Relaxed structures: YOBr on MgAl2S4

In the stack, the two sheets are strained by up to about 3% to share a cell.

The stack (Al24Br20Mg12O20S48Y20), relaxed in r2SCAN+rVV10:
144
Lattice="7.4975 0 0 0 19.1012 0 0 0 32.4521" pbc="T T F"
S 1.874 3.174 7.017
S 5.623 3.174 7.017
S 0 6.359 7.017
S 3.749 6.359 7.017
S 1.874 9.544 7.013
S 5.623 9.544 7.013
S 0 12.725 7.017
S 3.749 12.725 7.017
S 1.874 15.909 7.017
S 5.623 15.909 7.017
S 0 19.094 7.014
S 3.749 19.094 7.014
Al 0 2.124 7.962
Al 3.749 2.124 7.962
Al 1.874 5.305 7.958
Al 5.623 5.305 7.958
Al 0 8.491 7.959
Al 3.749 8.491 7.959
Al 1.874 11.674 7.962
Al 5.623 11.674 7.962
Al 0 14.856 7.959
Al 3.749 14.856 7.959
Al 1.874 18.041 7.959
Al 5.623 18.041 7.959
S 0 2.136 10.12
S 3.749 2.136 10.12
S 1.875 5.317 10.116
S 5.624 5.317 10.116
S 0 8.501 10.117
S 3.749 8.501 10.117
S 1.874 11.687 10.12
S 5.623 11.687 10.12
S 0 14.868 10.117
S 3.749 14.868 10.117
S 1.874 18.052 10.118
S 5.623 18.052 10.118
Mg 1.874 3.186 11.499
Mg 5.623 3.186 11.499
Mg 0 6.361 11.492
Mg 3.749 6.361 11.492
Mg 1.875 9.544 11.5
Mg 5.623 9.544 11.5
Mg 0 12.737 11.499
Mg 3.749 12.737 11.499
Mg 1.875 15.911 11.494
Mg 5.624 15.911 11.494
Mg 0 19.095 11.5
Mg 3.749 19.095 11.5
S 1.874 1.048 12.88
S 5.622 1.048 12.88
S 0.001 4.232 12.88
S 3.749 4.232 12.88
S 1.874 7.411 12.875
S 5.623 7.411 12.875
S 0.001 10.598 12.877
S 3.749 10.598 12.877
S 1.874 13.784 12.88
S 5.623 13.784 12.88
S 0 16.961 12.881
S 3.749 16.961 12.881
Al 1.874 1.062 15.04
Al 5.623 1.062 15.04
Al 0 4.247 15.038
Al 3.749 4.247 15.038
Al 1.874 7.43 15.033
Al 5.622 7.43 15.033
Al 0 10.609 15.037
Al 3.749 10.609 15.037
Al 1.874 13.795 15.038
Al 5.623 13.795 15.038
Al 0 16.98 15.041
Al 3.749 16.98 15.041
S 0 0.01 15.989
S 3.748 0.01 15.989
S 1.875 3.196 15.985
S 5.624 3.196 15.985
S 3.747 6.38 15.975
S 7.496 6.38 15.975
S 1.875 9.559 15.987
S 5.624 9.559 15.987
S 3.747 12.74 15.977
S 7.496 12.74 15.977
S 1.875 15.926 15.986
S 5.624 15.926 15.986
Br 0.308 2.08 19.842
Br 4.056 2.08 19.842
Br 0.306 9.722 19.842
Br 4.055 9.722 19.842
Br 0.311 13.546 19.849
Br 4.06 13.546 19.849
Br 0.308 17.361 19.842
Br 4.057 17.361 19.842
Br 0.312 5.898 19.852
Br 4.06 5.898 19.852
Y 2.185 0.17 21.511
Y 5.933 0.17 21.511
Y 2.185 3.99 21.512
Y 5.933 3.991 21.512
Y 2.185 7.811 21.513
Y 5.933 7.811 21.513
Y 2.185 11.632 21.512
Y 5.933 11.632 21.512
Y 2.185 15.452 21.512
Y 5.933 15.452 21.512
O 2.185 2.08 22.647
O 5.934 2.08 22.647
O 2.185 5.901 22.649
O 5.934 5.901 22.649
O 2.185 9.721 22.647
O 5.933 9.721 22.647
O 2.185 13.541 22.648
O 5.934 13.541 22.648
O 2.185 17.362 22.647
O 5.934 17.362 22.647
O 0.311 0.17 22.67
O 4.059 0.17 22.67
O 0.311 3.99 22.672
O 4.06 3.99 22.672
O 0.311 7.811 22.671
O 4.059 7.811 22.671
O 0.311 11.631 22.671
O 4.059 11.631 22.671
O 0.311 15.452 22.672
O 4.059 15.452 22.672
Y 0.31 2.08 23.806
Y 4.059 2.08 23.806
Y 0.31 5.901 23.807
Y 4.059 5.901 23.807
Y 0.31 9.721 23.807
Y 4.059 9.721 23.807
Y 0.31 13.542 23.806
Y 4.059 13.542 23.806
Y 0.31 17.362 23.806
Y 4.059 17.362 23.806
Br 2.183 0.17 25.468
Br 5.932 0.17 25.468
Br 2.183 3.99 25.468
Br 5.932 3.991 25.468
Br 2.183 7.811 25.468
Br 5.932 7.811 25.468
Br 2.183 11.631 25.468
Br 5.932 11.631 25.468
Br 2.183 15.451 25.468
Br 5.932 15.451 25.468
